Relaxed structures from a DFT study of these cases:
- (benzene)(1,3-cyclohexadiene)ruthenium adsorbed on a full inhibitor layer of acetic acid (bound by AcOH + NH2* → C2H3O2* + NH3; 4.3 per nm²) on amorphous Si3N4 with 4.3 NH2 and 4.3 NH per nm²
- the reaction N-H* + Ru(C6H6)(chd) → N-Ru(C6H6)(chd·H)* (Ru(C6H6)(chd) = (benzene)(1,3-cyclohexadiene)ruthenium) at a full inhibitor layer of acetic acid (bound by AcOH + NH2* → C2H3O2* + NH3; 4.3 per nm²) on amorphous Si3N4 with 4.3 NH2 and 4.3 NH per nm²
- the reaction [C2H3O2]* + Ru(C6H6)(chd) → [C2H3O2]Ru(C6H6)* + chd (Ru(C6H6)(chd) = (benzene)(1,3-cyclohexadiene)ruthenium) at a full inhibitor layer of acetic acid (bound by AcOH + NH2* → C2H3O2* + NH3; 4.3 per nm²) on amorphous Si3N4 with 4.3 NH2 and 4.3 NH per nm²
- the reaction Ru(C6H6)(chd) → Ru(C6H6)* + chd (Ru(C6H6)(chd) = (benzene)(1,3-cyclohexadiene)ruthenium) at a full inhibitor layer of acetic acid (bound by AcOH + NH2* → C2H3O2* + NH3; 4.3 per nm²) on amorphous Si3N4 with 4.3 NH2 and 4.3 NH per nm²
- (benzene)(1,3-cyclohexadiene)ruthenium adsorbed on a full inhibitor layer of acetic acid (bound by AcOH + NH2* → C2H3O2* + NH3; 4.3 per nm²), less one molecule per cell, on amorphous Si3N4 with 4.3 NH2 and 4.3 NH per nm²
- the reaction N-H* + Ru(C6H6)(chd) → N-Ru(C6H6)(chd·H)* (Ru(C6H6)(chd) = (benzene)(1,3-cyclohexadiene)ruthenium) at a full inhibitor layer of acetic acid (bound by AcOH + NH2* → C2H3O2* + NH3; 4.3 per nm²), less one molecule per cell, on amorphous Si3N4 with 4.3 NH2 and 4.3 NH per nm²
- the reaction [C2H3O2]* + Ru(C6H6)(chd) → [C2H3O2]Ru(C6H6)* + chd (Ru(C6H6)(chd) = (benzene)(1,3-cyclohexadiene)ruthenium) at a full inhibitor layer of acetic acid (bound by AcOH + NH2* → C2H3O2* + NH3; 4.3 per nm²), less one molecule per cell, on amorphous Si3N4 with 4.3 NH2 and 4.3 NH per nm²
- the reaction Ru(C6H6)(chd) → Ru(C6H6)* + chd (Ru(C6H6)(chd) = (benzene)(1,3-cyclohexadiene)ruthenium) at a full inhibitor layer of acetic acid (bound by AcOH + NH2* → C2H3O2* + NH3; 4.3 per nm²), less one molecule per cell, on amorphous Si3N4 with 4.3 NH2 and 4.3 NH per nm²

They can include metastable forms and reference structures, such as a clean host or a free molecule. Learned potentials proposed many of the starting structures, and made any amorphous part.

A slab (C10H33N41O10Si31), relaxed in r2SCAN+rVV10 with the first 39 atoms held:
125
Lattice="10.7284 0 0 0.5929 10.8538 0 0 0 25" pbc="T T F"
H 2.188 4.547 6
H 5.754 2.33 6.18
H 10.494 4.261 6.169
H 3.997 7.335 6.398
H 6.981 8.052 6.418
H 3.483 2.948 6.589
H 6.258 10.457 6.727
H 5.228 4.859 6.786
Si 1.007 4.577 6.898
H 1.956 8.568 7.009
H 10.335 1.802 7.179
N 3.734 6.919 7.282
Si 5.192 1.868 7.478
N 3.711 2.662 7.536
N 8.811 6.255 7.483
H 2.967 10.382 7.474
N 5.474 0.144 7.553
H 8.732 0.884 7.606
H 11.187 8.916 7.608
N 0.959 6.191 7.706
Si 7.428 7.49 7.714
N 8.138 0.096 7.828
Si 4.791 5.75 7.882
Si 2.231 7.385 7.867
N 10.335 8.554 8.019
N 1.193 3.546 8.275
Si 10.277 6.88 8.401
N 3.258 10.443 8.433
Si 10.619 2.415 8.501
N 6.178 6.616 8.522
Si 6.697 0.455 8.707
N 6.376 2.136 8.839
Si 2.889 3.427 8.774
Si 9.291 9.658 8.783
Si 8.696 4.95 8.914
N 7.897 8.588 8.904
N 9.094 3.269 8.985
N 3.942 4.813 9.137
N 2.371 7.853 9.543
Si 2.262 0.794 9.617
N 0.541 1.143 9.568
Si 3.48 9.261 9.637
Si 7.493 3.037 9.836
N 9.792 5.966 9.79
N 7.27 4.746 9.883
N 3.076 2.268 9.997
N 4.975 8.627 10.002
Si 6.626 8.926 10.022
Si 6.415 6.201 10.214
N 7.103 10.532 10.34
N 9.648 10.518 10.303
Si 3.935 5.082 10.831
N 3.413 10.56 10.81
Si 10.522 0.26 10.895
Si 1.978 7.067 11.103
N 7.011 7.607 11.101
N 5.01 6.283 11.24
N 2.305 5.332 11.28
N 7.772 2.494 11.468
Si 10.034 5.747 11.451
Si 8.432 10.298 11.499
Si 3.658 2.45 11.617
N 4.656 3.789 11.642
Si 4.729 7.944 11.637
N 0.967 9.681 11.612
N 0.395 7.04 11.747
N 10.511 4.103 11.805
N 3.048 8.001 12.133
N 4.739 1.257 12.179
N 10.462 1.358 12.272
Si 9.418 2.759 12.27
Si 1.435 4.227 12.32
N 8.989 8.83 12.323
Si 4.364 10.708 12.269
Si 10.658 8.557 12.422
Si 6.442 1.709 12.494
N 8.714 6.007 12.512
Si 7.951 7.499 12.498
N 2.208 2.695 12.57
H 4.916 4.096 12.577
N 5.213 9.278 12.643
Si 2.144 9.359 12.846
N 7.293 0.287 12.852
Si 1.259 1.383 13.214
H 8.612 5.405 13.323
H 5.993 9.351 13.278
N 2.922 10.843 13.313
H 7.725 0.186 13.764
O 6.293 2.722 13.824
O 9.091 3.207 13.831
O 1.312 4.926 13.868
O 7.049 7.697 13.885
N 0.872 8.788 13.868
O 3.517 5.16 14.232
C 2.368 5.282 14.603
H 0.958 8.13 14.627
O 0.724 1.709 14.736
C 6.743 6.881 14.914
C 5.829 2.191 14.989
O 5.538 1.024 15.093
C 8.955 2.62 15.051
O 7.301 5.829 15.101
H 4.757 7.554 15.143
O 8.522 1.511 15.205
H 3.036 2.613 15.482
H 3.24 0.886 15.634
H 4.993 3.973 15.764
C 5.655 7.458 15.76
C 1.258 1.544 15.988
H 10.402 3.852 15.973
C 1.987 5.81 15.957
H 0.943 6.113 15.999
C 2.731 1.746 16.071
C 5.719 3.213 16.068
C 9.366 3.556 16.141
H 8.764 4.463 16.082
H 5.932 8.462 16.087
H 6.664 3.738 16.185
H 2.646 6.632 16.232
H 5.458 6.811 16.611
H 2.14 5.011 16.688
O 0.541 1.292 16.912
H 5.421 2.737 16.998
H 3.034 1.851 17.11
H 9.268 3.069 17.106

A slab (C16H39N41O10RuSi31), relaxed in r2SCAN+rVV10 with the first 39 atoms held:
138
Lattice="10.7284 0 0 0.5929 10.8538 0 0 0 27.5" pbc="T T F"
H 2.188 4.547 6
H 5.754 2.33 6.18
H 10.494 4.261 6.169
H 3.997 7.335 6.398
H 6.981 8.052 6.417
H 3.483 2.948 6.589
H 6.258 10.457 6.727
H 5.228 4.859 6.786
Si 1.007 4.577 6.898
H 1.956 8.568 7.009
H 10.335 1.802 7.178
N 3.734 6.919 7.282
Si 5.192 1.868 7.478
N 3.711 2.662 7.536
N 8.811 6.255 7.483
H 2.967 10.382 7.474
N 5.474 0.144 7.553
H 8.732 0.884 7.605
H 11.187 8.916 7.608
N 0.959 6.191 7.706
Si 7.428 7.49 7.714
N 8.138 0.096 7.828
Si 4.791 5.75 7.882
Si 2.231 7.385 7.867
N 10.335 8.554 8.019
N 1.193 3.546 8.275
Si 10.277 6.88 8.401
N 3.258 10.443 8.433
Si 10.619 2.415 8.501
N 6.178 6.616 8.522
Si 6.697 0.455 8.707
N 6.376 2.136 8.839
Si 2.889 3.427 8.774
Si 9.291 9.658 8.783
Si 8.696 4.95 8.914
N 7.897 8.588 8.904
N 9.094 3.269 8.985
N 3.942 4.813 9.137
N 2.371 7.853 9.543
Si 2.253 0.792 9.619
N 0.53 1.137 9.576
Si 3.48 9.261 9.635
Si 7.49 3.038 9.84
N 9.799 5.96 9.79
N 7.271 4.745 9.881
N 3.077 2.259 9.987
N 4.975 8.635 10.011
Si 6.631 8.924 10.027
Si 6.419 6.201 10.209
N 7.111 10.53 10.346
N 9.652 10.486 10.321
Si 3.94 5.082 10.831
N 3.394 10.553 10.817
Si 10.509 0.268 10.916
Si 1.974 7.057 11.095
N 7.035 7.595 11.076
N 5.014 6.287 11.237
N 2.306 5.331 11.269
N 7.773 2.505 11.477
Si 10.035 5.749 11.456
Si 8.428 10.283 11.519
Si 3.669 2.449 11.6
N 4.674 3.783 11.618
Si 4.714 7.941 11.633
N 0.392 7.05 11.739
N 0.933 9.711 11.712
N 10.526 4.118 11.834
N 3.037 7.989 12.131
N 4.746 1.252 12.156
N 10.46 1.379 12.28
Si 9.42 2.776 12.273
Si 1.456 4.235 12.338
Si 4.367 10.71 12.267
N 8.969 8.815 12.38
Si 6.446 1.704 12.506
N 2.216 2.69 12.548
N 8.725 6.011 12.523
Si 7.917 7.481 12.503
Si 10.642 8.539 12.457
H 4.922 4.087 12.558
N 5.239 9.282 12.606
N 7.325 0.302 12.864
Si 2.161 9.344 12.862
Si 1.272 1.384 13.202
H 8.53 5.349 13.266
N 2.925 10.833 13.325
H 5.789 9.249 13.451
H 7.771 0.179 13.769
O 9.074 3.235 13.827
O 6.919 7.589 13.84
O 6.262 2.689 13.85
O 1.42 4.939 13.892
N 0.954 8.586 13.921
O 3.662 5.084 14.058
H 1.217 7.642 14.192
C 2.561 5.21 14.561
O 0.857 1.785 14.743
C 6.611 6.706 14.82
O 7.09 5.601 14.874
O 5.354 1.005 15.048
C 5.712 2.157 14.978
H 8.966 7.439 15.005
C 8.943 2.705 15.064
O 8.496 1.608 15.273
H 4.719 7.552 15.282
H 7.933 9.722 15.528
H 4.998 3.997 15.737
C 5.648 7.292 15.796
C 1.283 1.197 15.892
H 10.41 3.995 15.865
C 9.278 8.01 15.868
Ru 10.961 9.318 15.892
C 2.347 5.688 15.956
H 2.047 6.75 15.971
C 5.602 3.155 16.081
C 9.397 3.671 16.11
H 8.762 4.558 16.08
C 8.74 9.306 16.12
O 0.965 0.063 16.208
H 2.85 2.609 16.166
H 6.066 8.214 16.206
H 6.584 3.565 16.309
H 1.548 5.132 16.444
H 3.272 5.59 16.518
H 10.579 6.399 16.487
H 5.449 6.583 16.594
C 10.266 7.412 16.707
C 2.095 2.09 16.76
H 5.171 2.682 16.958
H 9.361 3.21 17.094
H 1.453 2.855 17.212
C 9.345 10.039 17.166
H 8.468 0.217 17.328
H 2.568 1.514 17.551
C 10.797 8.114 17.812
C 10.367 9.454 17.98
H 0.784 7.66 18.488
H 10.848 10.076 18.726

A slab (C10H33N41O10Si31), relaxed in r2SCAN+rVV10 with the first 39 atoms held:
125
Lattice="10.7284 0 0 0.5929 10.8538 0 0 0 25" pbc="T T F"
H 2.188 4.547 6
H 5.754 2.33 6.18
H 10.494 4.261 6.169
H 3.997 7.335 6.398
H 6.981 8.052 6.418
H 3.483 2.948 6.589
H 6.258 10.457 6.727
H 5.228 4.859 6.786
Si 1.007 4.577 6.898
H 1.956 8.568 7.009
H 10.335 1.802 7.179
N 3.734 6.919 7.282
Si 5.192 1.868 7.478
N 3.711 2.662 7.536
N 8.811 6.255 7.483
H 2.967 10.382 7.474
N 5.474 0.144 7.553
H 8.732 0.884 7.606
H 11.187 8.916 7.608
N 0.959 6.191 7.706
Si 7.428 7.49 7.714
N 8.138 0.096 7.828
Si 4.791 5.75 7.882
Si 2.231 7.385 7.867
N 10.335 8.554 8.019
N 1.193 3.546 8.275
Si 10.277 6.88 8.401
N 3.258 10.443 8.433
Si 10.619 2.415 8.501
N 6.178 6.616 8.522
Si 6.697 0.455 8.707
N 6.376 2.136 8.839
Si 2.889 3.427 8.774
Si 9.291 9.658 8.783
Si 8.696 4.95 8.914
N 7.897 8.588 8.904
N 9.094 3.269 8.985
N 3.942 4.813 9.137
N 2.371 7.853 9.543
Si 2.262 0.794 9.617
N 0.539 1.147 9.575
Si 3.482 9.259 9.635
Si 7.491 3.037 9.842
N 9.795 5.962 9.791
N 7.27 4.746 9.883
N 3.082 2.264 9.989
N 4.976 8.626 10.006
Si 6.629 8.922 10.026
Si 6.416 6.201 10.215
N 7.104 10.53 10.34
N 9.645 10.521 10.309
Si 3.933 5.087 10.831
N 3.418 10.558 10.808
Si 10.518 0.265 10.901
Si 1.974 7.066 11.101
N 7.023 7.6 11.095
N 5.01 6.286 11.241
N 2.301 5.333 11.273
N 7.771 2.504 11.484
Si 10.032 5.747 11.454
Si 8.424 10.299 11.504
Si 3.667 2.454 11.602
N 4.662 3.795 11.637
Si 4.719 7.943 11.636
N 0.966 9.687 11.615
N 0.391 7.046 11.744
N 10.509 4.103 11.824
N 3.042 8 12.133
N 4.747 1.259 12.152
N 10.465 1.358 12.29
Si 9.418 2.761 12.281
Si 1.44 4.232 12.328
N 8.985 8.833 12.335
Si 4.375 10.711 12.26
Si 10.657 8.56 12.423
Si 6.438 1.709 12.503
N 8.715 6.007 12.516
Si 7.949 7.498 12.5
N 2.218 2.7 12.55
H 4.902 4.102 12.577
N 5.228 9.28 12.624
Si 2.147 9.363 12.841
N 7.285 0.286 12.859
Si 1.281 1.393 13.199
H 8.624 5.418 13.337
N 2.93 10.846 13.303
H 5.918 9.302 13.359
H 7.768 0.225 13.751
O 6.267 2.688 13.855
O 9.073 3.172 13.856
O 1.311 4.95 13.859
O 7.032 7.66 13.888
N 0.875 8.787 13.872
O 3.517 5.205 14.179
C 2.374 5.343 14.567
H 0.974 8.08 14.585
O 0.853 1.786 14.741
C 6.771 6.832 14.922
O 5.271 1.049 15.047
C 5.646 2.195 14.967
C 8.979 2.535 15.047
O 7.392 5.818 15.123
H 4.739 7.331 15.125
O 8.632 1.386 15.163
H 4.73 3.953 15.674
C 5.636 7.339 15.749
C 1.65 1.841 15.849
H 2.798 0.094 15.938
C 2.02 5.981 15.877
C 5.475 3.233 16.022
H 10.362 3.787 16.04
H 0.946 6.105 15.994
H 2.53 6.942 15.959
H 5.823 8.372 16.048
C 9.338 3.438 16.18
H 6.4 3.789 16.166
H 8.691 4.315 16.164
O 2.033 2.901 16.27
H 1.693 10.688 16.341
C 1.94 0.515 16.469
H 5.484 6.702 16.615
H 2.392 5.336 16.673
H 5.133 2.767 16.942
H 9.244 2.904 17.121
H 2.201 0.647 17.516

A slab (C16H39N41O10RuSi31), relaxed in r2SCAN+rVV10 with the first 39 atoms held:
138
Lattice="10.7284 0 0 0.5929 10.8538 0 0 0 27.5" pbc="T T F"
H 2.188 4.547 6
H 5.754 2.33 6.18
H 10.494 4.261 6.169
H 3.997 7.335 6.398
H 6.981 8.052 6.417
H 3.483 2.948 6.589
H 6.258 10.457 6.727
H 5.228 4.859 6.786
Si 1.007 4.577 6.898
H 1.956 8.568 7.009
H 10.335 1.802 7.178
N 3.734 6.919 7.282
Si 5.192 1.868 7.478
N 3.711 2.662 7.536
N 8.811 6.255 7.483
H 2.967 10.382 7.474
N 5.474 0.144 7.553
H 8.732 0.884 7.605
H 11.187 8.916 7.608
N 0.959 6.191 7.706
Si 7.428 7.49 7.714
N 8.138 0.096 7.828
Si 4.791 5.75 7.882
Si 2.231 7.385 7.867
N 10.335 8.554 8.019
N 1.193 3.546 8.275
Si 10.277 6.88 8.401
N 3.258 10.443 8.433
Si 10.619 2.415 8.501
N 6.178 6.616 8.522
Si 6.697 0.455 8.707
N 6.376 2.136 8.839
Si 2.889 3.427 8.774
Si 9.291 9.658 8.783
Si 8.696 4.95 8.914
N 7.897 8.588 8.904
N 9.094 3.269 8.985
N 3.942 4.813 9.137
N 2.371 7.853 9.543
Si 2.274 0.8 9.619
N 0.551 1.152 9.572
Si 3.478 9.263 9.639
N 9.791 5.969 9.789
Si 7.484 3.035 9.851
N 7.274 4.748 9.894
N 3.096 2.268 9.998
N 4.975 8.635 9.999
Si 6.625 8.928 10.019
Si 6.41 6.202 10.214
N 7.109 10.531 10.328
N 9.658 10.53 10.292
Si 3.931 5.082 10.835
N 3.418 10.564 10.816
Si 10.529 0.267 10.892
Si 1.979 7.062 11.097
N 6.997 7.61 11.107
N 5 6.289 11.23
N 2.296 5.329 11.268
Si 10.031 5.748 11.449
N 7.766 2.497 11.495
Si 8.439 10.308 11.475
Si 3.679 2.452 11.621
Si 4.728 7.948 11.628
N 0.963 9.689 11.615
N 4.658 3.802 11.66
N 0.395 7.041 11.74
N 10.499 4.095 11.776
N 3.046 8.006 12.12
N 4.746 1.26 12.21
Si 9.42 2.751 12.235
N 10.469 1.36 12.278
Si 1.422 4.228 12.308
N 8.991 8.832 12.302
Si 4.369 10.716 12.28
Si 10.659 8.556 12.41
N 2.208 2.701 12.549
N 8.738 6.037 12.536
Si 7.948 7.515 12.497
Si 6.454 1.713 12.604
H 4.955 4.102 12.588
N 5.214 9.279 12.641
N 7.374 0.309 12.835
Si 2.148 9.359 12.83
Si 1.271 1.4 13.205
H 8.438 5.323 13.187
H 5.947 9.334 13.331
N 2.91 10.848 13.317
O 9.096 3.261 13.8
O 1.233 4.895 13.85
H 8.095 10.773 13.755
O 7.11 7.763 13.926
N 0.882 8.762 13.866
O 6.306 2.621 13.965
O 3.377 5.461 14.21
O 6.509 5.684 14.526
H 1.016 8.003 14.52
C 2.245 5.328 14.615
O 0.795 1.888 14.712
H 3.744 2.703 14.655
C 6.401 6.876 14.665
O 5.663 0.629 14.986
C 8.715 2.819 14.976
C 5.697 1.945 15.111
H 4.495 7.591 15.14
O 8.478 1.629 15.177
C 4.45 2.697 15.493
C 5.475 7.556 15.624
H 4.688 3.735 15.726
H 9.287 4.717 15.715
H 5.796 8.574 15.843
H 1.395 10.314 15.836
H 2.432 0.089 15.921
C 0.914 1.576 16.015
C 8.613 3.906 15.987
H 7.587 4.279 15.963
C 1.801 5.594 16.021
H 0.9 6.21 16.033
C 1.427 0.208 16.331
H 3.972 2.223 16.35
H 1.527 4.638 16.477
H 5.372 6.958 16.527
Ru 6.917 1.071 16.569
H 2.598 6.067 16.589
O 0.589 2.389 16.847
H 8.845 3.522 16.973
H 1.427 0.068 17.409
H 7.507 9.053 17.685
H 5.385 10.408 17.782
C 7.544 10.106 17.931
C 5.745 0.023 18
H 9.695 10.209 17.961
C 8.769 10.75 18.104
C 8.218 1.305 18.331
C 5.781 1.404 18.337
H 9.182 1.799 18.349
H 4.856 1.963 18.414
C 7.033 2.055 18.516
H 7.082 3.113 18.74

A slab (C20H46N42O8RuSi31), relaxed in r2SCAN+rVV10 with the first 39 atoms held:
148
Lattice="10.7284 0 0 0.5929 10.8538 0 0 0 27.5" pbc="T T F"
H 2.188 4.547 6
H 5.754 2.33 6.18
H 10.494 4.261 6.169
H 3.997 7.335 6.398
H 6.981 8.052 6.417
H 3.483 2.948 6.589
H 6.258 10.457 6.727
H 5.228 4.859 6.786
Si 1.007 4.577 6.898
H 1.956 8.568 7.009
H 10.335 1.802 7.178
N 3.734 6.919 7.282
Si 5.192 1.868 7.478
N 3.711 2.662 7.536
N 8.811 6.255 7.483
H 2.967 10.382 7.474
N 5.474 0.144 7.553
H 8.732 0.884 7.605
H 11.187 8.916 7.608
N 0.959 6.191 7.706
Si 7.428 7.49 7.714
N 8.138 0.096 7.828
Si 4.791 5.75 7.882
Si 2.231 7.385 7.867
N 10.335 8.554 8.019
N 1.193 3.546 8.275
Si 10.277 6.88 8.401
N 3.258 10.443 8.433
Si 10.619 2.415 8.501
N 6.178 6.616 8.522
Si 6.697 0.455 8.707
N 6.376 2.136 8.839
Si 2.889 3.427 8.774
Si 9.291 9.658 8.783
Si 8.696 4.95 8.914
N 7.897 8.588 8.904
N 9.094 3.269 8.985
N 3.942 4.813 9.137
N 2.371 7.853 9.543
Si 2.25 0.792 9.619
N 0.53 1.139 9.577
Si 3.479 9.264 9.64
Si 7.487 3.033 9.84
N 9.803 5.961 9.782
N 7.274 4.744 9.889
N 3.085 2.254 9.979
N 4.976 8.649 10.035
Si 6.636 8.921 10.035
Si 6.422 6.203 10.215
N 7.113 10.529 10.339
N 9.656 10.49 10.326
Si 3.94 5.087 10.828
N 3.38 10.553 10.825
Si 10.511 0.278 10.927
Si 1.973 7.063 11.095
N 7.037 7.595 11.09
N 5.01 6.292 11.237
N 2.305 5.339 11.252
Si 10.036 5.746 11.442
N 7.744 2.457 11.462
Si 8.427 10.302 11.516
Si 3.667 2.447 11.592
N 4.666 3.787 11.626
Si 4.708 7.943 11.646
N 0.388 7.056 11.734
N 0.924 9.713 11.728
N 10.528 4.107 11.793
N 3.029 7.993 12.144
N 4.729 1.245 12.155
N 10.458 1.382 12.288
Si 9.391 2.795 12.305
Si 1.446 4.223 12.284
Si 4.348 10.709 12.281
Si 10.628 8.538 12.449
N 8.955 8.832 12.392
Si 6.424 1.696 12.488
N 2.215 2.693 12.517
N 8.731 6.01 12.5
Si 7.924 7.473 12.518
H 4.887 4.09 12.572
N 5.243 9.284 12.629
N 7.359 0.343 12.878
Si 2.147 9.345 12.882
Si 1.268 1.418 13.203
H 8.614 5.321 13.244
N 2.902 10.845 13.345
H 5.596 9.176 13.571
O 6.221 2.676 13.847
N 8.929 3.347 13.838
O 1.36 4.913 13.836
H 7.886 10.707 13.76
O 6.948 7.518 13.876
N 0.926 8.591 13.941
O 3.582 5.187 14.07
H 1.186 7.642 14.206
H 8.031 3.184 14.259
H 9.635 3.651 14.488
C 2.461 5.26 14.529
H 10.02 10.573 14.48
O 0.708 1.909 14.698
O 5.395 0.956 15.049
C 5.692 2.12 14.987
C 6.967 6.77 15.011
H 9.406 8.199 15.224
O 7.824 5.957 15.255
H 4.881 6.874 15.34
C 9.715 10.361 15.498
O 2.628 2.655 15.604
C 1.436 2.483 15.679
H 4.95 3.949 15.729
H 8.836 1.606 15.89
C 2.143 5.792 15.882
H 2.244 6.889 15.875
C 5.804 7.092 15.884
C 9.344 9.041 15.913
H 3.734 9.31 15.987
C 5.584 3.131 16.076
H 5.811 8.156 16.13
Ru 0.821 9.227 16.132
H 1.127 5.556 16.185
C 8.634 0.606 16.257
H 6.573 3.551 16.284
H 10.571 3.618 16.535
H 2.862 5.404 16.602
H 1.954 0.513 16.701
C 2.933 9.196 16.715
C 0.582 2.875 16.844
H 5.848 6.501 16.795
H 5.159 2.673 16.963
C 8.547 8.878 17.073
C 2.253 10.398 17.078
H 10.753 2.005 17.191
C 7.897 0.413 17.398
H 8.26 7.874 17.37
H 3.708 7.325 17.509
H 1.2 3.28 17.641
C 8.151 9.96 17.819
C 3.197 8.221 17.86
C 1.127 10.216 17.946
H 7.537 1.266 17.963
H 10.611 0.181 18.227
H 1.543 6.86 18.242
C 0.803 8.858 18.221
C 1.88 7.854 18.554
H 3.882 8.694 18.576
H 10.572 8.683 18.699
H 7.553 9.819 18.712
H 2.012 7.795 19.643

A slab (C20H46N42O8RuSi31), relaxed in r2SCAN+rVV10 with the first 39 atoms held:
148
Lattice="10.7284 0 0 0.5929 10.8538 0 0 0 27.5" pbc="T T F"
H 2.188 4.547 6
H 5.754 2.33 6.18
H 10.494 4.261 6.169
H 3.997 7.335 6.398
H 6.981 8.052 6.417
H 3.483 2.948 6.589
H 6.258 10.457 6.727
H 5.228 4.859 6.786
Si 1.007 4.577 6.898
H 1.956 8.568 7.009
H 10.335 1.802 7.178
N 3.734 6.919 7.282
Si 5.192 1.868 7.478
N 3.711 2.662 7.536
N 8.811 6.255 7.483
H 2.967 10.382 7.474
N 5.474 0.144 7.553
H 8.732 0.884 7.605
H 11.187 8.916 7.608
N 0.959 6.191 7.706
Si 7.428 7.49 7.714
N 8.138 0.096 7.828
Si 4.791 5.75 7.882
Si 2.231 7.385 7.867
N 10.335 8.554 8.019
N 1.193 3.546 8.275
Si 10.277 6.88 8.401
N 3.258 10.443 8.433
Si 10.619 2.415 8.501
N 6.178 6.616 8.522
Si 6.697 0.455 8.707
N 6.376 2.136 8.839
Si 2.889 3.427 8.774
Si 9.291 9.658 8.783
Si 8.696 4.95 8.914
N 7.897 8.588 8.904
N 9.094 3.269 8.985
N 3.942 4.813 9.137
N 2.371 7.853 9.543
Si 2.256 0.796 9.612
N 0.535 1.14 9.564
Si 3.48 9.261 9.635
Si 7.492 3.033 9.838
N 9.801 5.957 9.788
N 7.272 4.74 9.887
N 3.076 2.265 9.992
N 4.978 8.644 10.028
Si 6.638 8.916 10.036
Si 6.421 6.199 10.212
N 7.107 10.528 10.344
N 9.643 10.515 10.319
Si 3.932 5.094 10.828
N 3.403 10.56 10.807
Si 10.519 0.27 10.903
Si 1.961 7.073 11.105
N 7.051 7.583 11.076
N 5.009 6.294 11.232
N 2.303 5.345 11.275
N 7.758 2.466 11.468
Si 10.034 5.752 11.456
Si 8.427 10.318 11.515
Si 3.662 2.459 11.607
N 4.657 3.801 11.639
Si 4.699 7.942 11.638
N 0.953 9.689 11.626
N 11.103 7.065 11.738
N 10.529 4.114 11.826
N 3.031 7.996 12.147
N 4.741 1.259 12.159
Si 4.366 10.712 12.248
N 10.476 1.37 12.272
Si 9.415 2.785 12.31
Si 1.451 4.242 12.332
Si 10.633 8.569 12.44
N 8.947 8.847 12.387
Si 6.435 1.715 12.485
N 8.725 6.01 12.523
Si 7.929 7.482 12.506
N 2.224 2.702 12.565
H 4.872 4.116 12.583
N 5.267 9.291 12.598
Si 2.134 9.362 12.847
N 7.387 0.373 12.894
Si 1.27 1.394 13.194
H 8.604 5.309 13.255
N 2.933 10.841 13.311
H 5.549 9.171 13.56
H 7.826 10.679 13.729
O 6.223 2.706 13.843
O 6.873 7.505 13.813
N 9.002 3.295 13.893
O 1.349 4.972 13.859
N 0.866 8.79 13.878
O 3.563 5.152 14.188
H 8.351 2.748 14.435
H 9.812 3.514 14.464
C 2.424 5.349 14.563
H 0.934 8.089 14.601
O 0.803 1.782 14.732
C 5.649 2.193 14.955
O 5.387 1.012 15.064
C 7.098 7.313 15.119
H 9.858 10.15 15.435
H 5.127 6.681 15.545
O 8.214 7.059 15.541
H 5.695 4.204 15.703
C 1.6 1.907 15.832
C 2.092 6.057 15.841
H 5.405 8.404 15.797
H 2.614 7.017 15.855
C 5.848 7.412 15.926
C 5.407 3.207 16.023
H 1.019 6.198 15.978
H 3.016 0.383 16.104
O 1.905 2.997 16.242
H 1.935 10.662 16.194
H 4.347 3.194 16.285
H 7.525 10.415 16.328
H 8.523 4.058 16.383
C 9.553 9.677 16.362
C 2.012 0.619 16.469
H 2.476 5.461 16.669
H 0.762 8.806 16.697
C 8.258 9.808 16.85
H 5.973 2.917 16.911
H 6.064 7.244 16.976
C 10.473 8.887 17.063
H 10.9 4.38 17.325
C 8.704 4.522 17.347
H 2.058 0.75 17.548
Ru 9.121 6.589 17.473
H 6.699 5.237 17.648
C 10.021 4.737 17.852
C 7.887 9.132 18.018
C 7.683 5.18 18.112
C 10.165 8.33 18.323
H 6.867 9.213 18.38
C 8.819 8.412 18.788
H 10.958 8.012 18.987
C 10.05 5.507 19.061
H 11.041 5.809 19.398
C 7.653 5.082 19.621
H 8.571 8.108 19.797
H 7.17 4.146 19.931
H 7.027 5.89 20.01
C 9.079 5.184 20.183
H 9.372 4.252 20.68
H 9.135 5.963 20.948
